Relaxed structures: P42/mnm CoGa3(001) on P4/mmm Sr2Nb5O9(001)

1 cell of CoGa3(001) on 2 of Sr2Nb5O9(001), with [010] along [110]; the film is strained by −5.0% and −5.0% in the plane and +6.1% along its normal. The learned potential PET-MAD placed the film on the substrate, for up to three pairs of terminations. DFT then relaxed up to 6 Å on each side of the interface, with the rest of the substrate held and the rest of the film rigid, and the same atoms of each slab alone.

The interface (8 Co, 24 Ga, 10 Nb, 18 O and 4 Sr atoms), relaxed in r2SCAN+rVV10:
64
Lattice="4.14 4.14 0 -4.14 4.14 0 0 0 38.4" pbc="T T F"
O 2.045 2.054 6.927
O 2.045 6.194 6.927
Sr -4.123 4.144 7.264
Sr 0.017 4.144 7.264
Nb -2.069 2.069 8.876
O -0.003 2.071 8.874
O -2.065 4.136 8.873
O 2.075 4.136 8.873
Nb -2.069 6.209 8.876
O -0.003 6.211 8.874
O 2.061 2.063 10.83
O 2.061 6.204 10.83
Sr -4.135 4.143 11.059
Sr 0.005 4.143 11.059
O 0 2.07 12.736
O -2.068 4.138 12.759
O 2.072 4.139 12.76
O -0.006 6.209 12.796
Nb 2.064 2.069 12.95
Nb 2.067 6.208 12.939
Nb -0.029 2.069 14.891
Nb -2.072 4.111 14.912
O -0.002 4.139 14.928
O 4.138 4.139 14.928
Nb 2.068 4.168 14.914
Nb 0.045 6.21 14.954
Nb -2.05 2.071 17.009
O -0.006 2.067 16.951
O 2.068 4.114 16.977
O -2.071 4.166 16.975
O -0.03 6.21 17.06
Nb 2.057 2.069 17.296
Ga 1.152 4.112 19.146
Ga -2.996 4.169 19.15
Co 0.327 6.21 19.167
Co 1.961 2.068 19.586
Ga 3.245 3.446 20.892
Ga -0.884 4.835 20.887
Ga 1.815 6.201 21.008
Ga 0.258 2.066 21.071
Ga 1.079 4.146 22.624
Ga -3.046 4.15 22.62
Co -0.994 3.331 22.702
Co 3.15 4.93 22.732
Ga 0.372 2.073 24.273
Ga 1.827 6.211 24.311
Ga 3.136 3.359 24.448
Ga -1.004 4.851 24.478
Co 1.875 2.058 26.075
Ga -3.071 4.127 26.074
Ga 1.079 4.13 26.074
Co 0.268 6.195 26.078
Ga 3.193 3.378 27.702
Ga -1.045 4.89 27.705
Ga 0.315 1.963 27.85
Ga 1.778 6.253 27.879
Co -1.013 3.293 29.366
Ga 1.071 4.076 29.375
Co 3.176 4.886 29.496
Ga -2.91 4.391 29.918
Ga -1.117 7.039 30.784
Ga 1.709 6.143 30.95
Ga 0.281 2.218 31.333
Ga -0.547 4.693 31.482

The strained slab of P42/mnm CoGa3(001) alone (8 Co and 24 Ga atoms), relaxed in r2SCAN+rVV10:
32
Lattice="4.14 4.14 0 -4.14 4.14 0 0 0 25.6" pbc="T T F"
Ga -3.149 4.154 6.489
Ga 0.999 4.154 6.491
Co 1.92 2.081 7.027
Co 0.073 6.223 7.03
Ga 3.064 3.53 8.467
Ga -1.073 4.777 8.464
Ga 0.228 2.08 8.558
Ga 1.768 6.219 8.557
Ga -3.14 4.15 10.216
Ga 0.992 4.158 10.219
Co -1.072 3.334 10.288
Co 3.068 4.952 10.316
Ga 0.273 2.082 11.882
Ga 1.717 6.223 11.878
Ga 3.07 3.373 12.035
Ga -1.07 4.87 12.061
Co 1.803 2.074 13.664
Ga -3.143 4.144 13.664
Ga 1.006 4.146 13.664
Co 0.195 6.211 13.668
Ga 3.121 3.394 15.291
Ga -1.117 4.906 15.295
Ga 0.243 1.979 15.439
Ga 1.706 6.269 15.469
Co -1.085 3.309 16.956
Ga 0.999 4.092 16.964
Co 3.104 4.902 17.086
Ga -2.982 4.407 17.507
Ga -1.189 7.056 18.374
Ga 1.636 6.159 18.539
Ga 0.209 2.235 18.923
Ga -0.62 4.71 19.071

The interface (8 Co, 24 Ga, 10 Nb, 18 O and 4 Sr atoms), relaxed in r2SCAN+rVV10:
64
Lattice="4.14 4.14 0 -4.14 4.14 0 0 0 38.4" pbc="T T F"
O 0.001 2.073 6.771
O -2.075 4.143 6.769
O 2.065 4.143 6.769
O 0.001 6.213 6.771
Nb -2.065 2.077 6.89
Nb 2.075 2.077 6.89
Nb 0.001 2.069 8.829
Nb -2.067 4.134 8.83
Nb 2.073 4.134 8.83
Nb 0.001 6.209 8.829
O -4.139 4.139 8.953
O 0.001 4.139 8.953
Nb -2.068 2.071 10.869
Nb -2.068 6.21 10.869
O 0 2.07 11.019
O -2.07 4.14 11.019
O 2.07 4.14 11.019
O 0 6.21 11.019
Sr -0.008 4.116 12.78
Sr 0.01 8.255 12.78
O -2.063 6.077 12.946
O -2.071 2.246 12.954
O 2.068 4.149 14.57
O -0.004 2.018 14.886
Nb 2.074 6.146 14.872
Nb -2.069 6.161 14.915
O 0.01 6.169 14.899
O -2.063 4.118 15.136
O 2.066 2.51 16.718
Sr 0.093 4.093 16.839
Sr 4.053 4.084 16.827
O 2.081 5.833 16.807
Ga 2.101 5.998 18.812
Ga -2.09 4.333 19.452
Ga 0.473 2.335 19.667
Ga -0.426 6.439 19.662
Co 0.832 4.543 20.207
Co 3.418 4.538 20.19
Ga 2.122 5.971 21.643
Ga 2.121 3.191 21.706
Ga -3.321 4.488 21.899
Ga -0.743 4.488 21.881
Ga 0.038 2.426 23.401
Ga 0.055 6.559 23.404
Co -2.025 3.235 23.601
Co -2.023 5.793 23.572
Ga -3.324 4.512 25.176
Ga -0.74 4.507 25.186
Ga 2.113 3.211 25.274
Ga 2.118 5.797 25.267
Co 0.849 4.508 26.885
Co 3.389 4.506 26.891
Ga -0.001 2.456 26.973
Ga 0.053 6.58 26.972
Ga 2.102 3.167 28.509
Ga 2.104 5.772 28.571
Ga -3.318 4.533 28.691
Ga -0.573 4.529 28.803
Co -2.006 3.226 30.194
Co -2.03 5.844 30.274
Ga -0.173 1.897 30.785
Ga -0.021 6.937 30.779
Ga 1.849 4.123 31.237
Ga -0.631 4.471 31.627

The strained slab of P42/mnm CoGa3(001) alone (8 Co and 24 Ga atoms), relaxed in r2SCAN+rVV10:
32
Lattice="4.14 4.14 0 -4.14 4.14 0 0 0 25.92" pbc="T T F"
Ga 2.027 5.973 6.599
Ga -2.537 4.338 6.851
Ga -0.565 6.321 7.292
Ga 0.34 2.44 7.367
Co 3.441 4.519 7.901
Co 0.873 4.55 8.023
Ga 2.152 3.173 9.446
Ga 2.159 5.946 9.433
Ga -0.753 4.505 9.604
Ga -3.351 4.495 9.65
Ga 0.057 2.458 11.166
Ga 0.061 6.562 11.168
Co -2.019 3.245 11.319
Co -2.018 5.793 11.298
Ga -3.318 4.521 12.912
Ga -0.734 4.516 12.922
Ga 2.119 3.22 13.01
Ga 2.124 5.806 13.003
Co 0.855 4.517 14.621
Co 3.395 4.515 14.627
Ga 0.005 2.465 14.709
Ga 0.059 6.589 14.708
Ga 2.108 3.176 16.245
Ga 2.11 5.782 16.307
Ga -3.312 4.542 16.427
Ga -0.567 4.538 16.539
Co -2 3.235 17.93
Co -2.024 5.854 18.01
Ga -0.167 1.906 18.521
Ga -0.015 6.946 18.515
Ga 1.855 4.132 18.973
Ga -0.626 4.48 19.363

The interface (8 Co, 24 Ga, 10 Nb, 18 O and 4 Sr atoms), relaxed in r2SCAN+rVV10:
64
Lattice="4.14 4.14 0 -4.14 4.14 0 0 0 38.4" pbc="T T F"
O 2.045 2.054 6.854
O 2.045 6.194 6.854
Sr -4.123 4.144 7.191
Sr 0.017 4.144 7.191
Nb -2.069 2.069 8.804
O -0.003 2.071 8.801
O -2.065 4.136 8.801
O 2.075 4.136 8.801
Nb -2.069 6.209 8.804
O -0.003 6.211 8.801
O 2.061 2.063 10.758
O 2.061 6.204 10.758
Sr -4.135 4.143 10.986
Sr 0.005 4.143 10.986
O -0.008 2.061 12.679
O -2.066 4.135 12.691
O 2.063 4.141 12.688
O 0.002 6.213 12.678
Nb 2.066 2.068 12.871
Nb 2.067 6.209 12.872
O -0.003 4.14 14.847
Nb 0.022 2.066 14.854
Nb 2.066 4.113 14.857
O 4.135 4.142 14.859
Nb -2.071 4.152 14.859
Nb -0.033 6.213 14.853
O 0.013 2.052 16.884
O -2.023 4.138 16.912
O 1.997 4.176 16.895
O 0.016 6.255 16.86
Nb -2.065 6.193 16.975
Nb -2.029 2.103 17.372
Ga 0.799 3.982 18.796
Ga 0.307 6.484 19.295
Ga -1.812 4.269 19.421
Ga 3.094 4.57 19.639
Co 2.172 2.427 19.892
Co -0.443 2.523 20.09
Ga 0.857 1.072 21.488
Ga 0.866 3.781 21.588
Ga -2.099 2.462 21.691
Ga -0.585 6.566 21.818
Ga -1.256 4.5 23.283
Ga 2.898 4.558 23.277
Co -3.331 3.735 23.404
Co 0.815 5.309 23.4
Ga -2.042 2.456 25.018
Ga -0.486 6.6 25.008
Ga 0.811 1.159 25.107
Ga 0.816 3.745 25.099
Co -0.453 2.456 26.718
Co 2.088 2.454 26.724
Ga -1.249 4.528 26.804
Ga 2.837 4.544 26.805
Ga 0.8 1.115 28.342
Ga 0.802 3.721 28.404
Ga -0.48 6.622 28.523
Ga -1.875 2.477 28.636
Co 0.832 5.314 30.026
Co -3.332 3.793 30.107
Ga 2.665 3.986 30.618
Ga -1.323 4.886 30.611
Ga 0.547 2.071 31.069
Ga -1.933 2.419 31.459
